Relaxed point defects in Cu2MgSnS4 (I-42m)

Each is one defect in a periodic cell, named by the atoms that it adds and removes. Nearby atoms may have rearranged, and its site needn't be the most stable one. Unless it was free, the lattice is the bulk crystal's, which may come from another functional.

One Mg vacancy (Cu16Mg7S32Sn8), relaxed in r2SCAN:
63
Lattice="-11.0455 0 0 0 -11.0455 0 5.5227 5.5227 10.8131" pbc="T T T"
Mg -5.523 -5.523 0.004
Mg 0 -5.523 0.002
Mg -5.523 0 0.002
Sn -2.695 -8.35 0.06
Sn -8.35 -2.695 0.06
S -1.315 -9.73 1.426
S -9.73 -1.315 1.426
S -6.928 -9.65 1.461
S -9.65 -6.928 1.461
S -4.125 -6.921 1.459
S -6.921 -4.125 1.459
S -1.396 -4.117 1.461
S -4.117 -1.396 1.461
Cu -5.527 -8.281 2.69
Cu -0.044 -8.322 2.653
Cu -8.281 -5.527 2.69
Cu -2.765 -5.519 2.69
Cu -5.519 -2.765 2.69
Cu 0.044 -2.724 2.653
Cu -8.322 -0.044 2.653
Cu -2.724 0.044 2.653
S -6.896 -6.896 3.942
S -1.363 -6.895 3.921
S -4.15 -4.15 3.942
S 1.363 -4.15 3.921
S -6.895 -1.363 3.921
S -1.375 -1.375 3.938
S -4.15 1.363 3.921
S 1.375 1.375 3.938
Mg -2.762 -8.284 5.392
Sn -5.523 -5.523 5.42
Sn 0 -5.523 5.41
Mg -8.284 -2.762 5.392
Mg -2.761 -2.761 5.427
Sn -5.523 0 5.41
Sn 0 0 5.398
Mg 2.761 2.761 5.427
S -4.148 -6.898 6.88
S 1.373 -6.886 6.898
S -1.373 -4.159 6.898
S -6.898 -4.148 6.88
S -4.159 -1.373 6.898
S 1.372 -1.372 6.876
S -6.886 1.373 6.898
S -1.372 1.372 6.876
Cu 0.004 -2.758 8.129
Cu -2.758 0.004 8.129
Cu 2.758 -0.004 8.129
Cu -0.004 2.758 8.129
Cu 2.801 -5.568 8.166
Cu -2.801 -5.478 8.166
Cu -5.478 -2.801 8.166
Cu -5.568 2.801 8.166
S -4.208 -4.208 9.393
S 1.406 -4.127 9.357
S -1.397 -1.397 9.36
S 4.127 -1.406 9.357
S -4.127 1.406 9.357
S 1.397 1.397 9.36
S -1.406 4.127 9.357
S 4.208 4.208 9.393
Sn -2.827 -2.827 10.758
Sn 2.827 2.827 10.758
